Relaxed crystal structures

CsLa3O5 (Pnma), relaxed in r2SCAN:
{"group": "Pnma", "cell": {"a": 10.982, "b": 3.767, "c": 18.504}, "sites": [["Cs", "4c", 0.0633, 0.25, 0.1383], ["La", "4c", 0.0783, 0.25, 0.6676], ["La", "4c", 0.2199, 0.25, 0.3244], ["La", "4c", 0.3445, 0.25, 0.9943], ["O", "4c", 0.0368, 0.25, 0.4205], ["O", "4c", 0.2116, 0.25, 0.5635], ["O", "4c", 0.212, 0.25, 0.8974], ["O", "4c", 0.3572, 0.25, 0.2287], ["O", "4c", 0.3905, 0.25, 0.7739]]}

Ba2La2O5 (Pnma), relaxed in r2SCAN:
{"group": "Pnma", "cell": {"a": 6.579, "b": 17.229, "c": 6.58}, "sites": [["Ba", "8d", 0.0437, 0.1115, 0.4847], ["La", "4a", 0, 0, 0], ["La", "4c", 0.0596, 0.25, 0.9545], ["O", "4c", 0.4094, 0.25, 0.8643], ["O", "8d", 0.0501, 0.6396, 0.8991], ["O", "8d", 0.2044, 0.5255, 0.2956]]}

BaLa2BeO5 (P21/c), relaxed in r2SCAN:
{"group": "P2_1/c", "cell": {"a": 7.508, "b": 6.819, "c": 9.905, "beta": 90.69}, "sites": [["Ba", "4e", 0.0196, 0.0825, 0.3276], ["La", "4e", 0.2539, 0.5915, 0.4774], ["La", "4e", 0.4764, 0.083, 0.3246], ["Be", "4e", 0.259, 0.1922, 0.5969], ["O", "4e", 0.0702, 0.1938, 0.0629], ["O", "4e", 0.2747, 0.5159, 0.011], ["O", "4e", 0.275, 0.1315, 0.766], ["O", "4e", 0.2819, 0.6656, 0.7166], ["O", "4e", 0.4388, 0.1825, 0.0645]]}

La3BO3N2 (Pnma), relaxed in r2SCAN:
{"group": "Pnma", "cell": {"a": 12.721, "b": 3.706, "c": 11.029}, "sites": [["La", "4c", 0.1146, 0.25, 0.1101], ["La", "4c", 0.1275, 0.25, 0.7253], ["La", "4c", 0.3844, 0.25, 0.9172], ["B", "4c", 0.2902, 0.25, 0.4181], ["O", "4c", 0.4032, 0.25, 0.4211], ["O", "4c", 0.4464, 0.25, 0.7102], ["O", "4c", 0.4668, 0.25, 0.1102], ["N", "4c", 0.2329, 0.25, 0.5319], ["N", "4c", 0.2384, 0.25, 0.3002]]}

KNaLaTaO5 (P4/nmm), relaxed in r2SCAN:
{"group": "P4/nmm", "origin": 2, "cell": {"a": 5.801, "c": 8.272}, "sites": [["K", "2a", 0.75, 0.25, 0], ["Na", "2c", 0.25, 0.25, 0.2408], ["La", "2b", 0.75, 0.25, 0.5], ["Ta", "2c", 0.25, 0.25, 0.7463], ["O", "2c", 0.25, 0.25, 0.9684], ["O", "8j", 0.0218, 0.0218, 0.6763]]}

BaLa2MgO5 (Immm), relaxed in r2SCAN:
{"group": "Immm", "cell": {"a": 3.89, "b": 6.054, "c": 11.904}, "sites": [["Ba", "2a", 0, 0, 0], ["La", "4j", 0.5, 0, 0.2959], ["Mg", "2c", 0.5, 0.5, 0], ["O", "2d", 0.5, 0, 0.5], ["O", "8l", 0, 0.241, 0.3584]]}

La2Be2O5 (C2/c), relaxed in PBEsol:
{"group": "C2/c", "cell": {"a": 7.501, "b": 7.3, "c": 7.383, "beta": 91.41}, "sites": [["La", "8f", 0.2379, 0.4638, 0.6955], ["Be", "8f", 0.0303, 0.2187, 0.97], ["O", "4a", 0, 0, 0], ["O", "4c", 0.25, 0.25, 0], ["O", "4e", 0, 0.7481, 0.25], ["O", "8f", 0.1005, 0.3445, 0.4152]]}

Sr2LaGaO5 (Fmmm), relaxed in r2SCAN:
{"group": "Fmmm", "cell": {"a": 9.583, "b": 9.702, "c": 11.353}, "sites": [["Sr", "8f", 0.25, 0.25, 0.25], ["Sr", "8g", 0.1734, 0, 0], ["La", "8h", 0, 0.3208, 0], ["Ga", "8i", 0, 0, 0.2486], ["O", "8e", 0.25, 0.25, 0], ["O", "16m", 0, 0.1474, 0.1463], ["O", "16n", 0.1429, 0, 0.356]]}
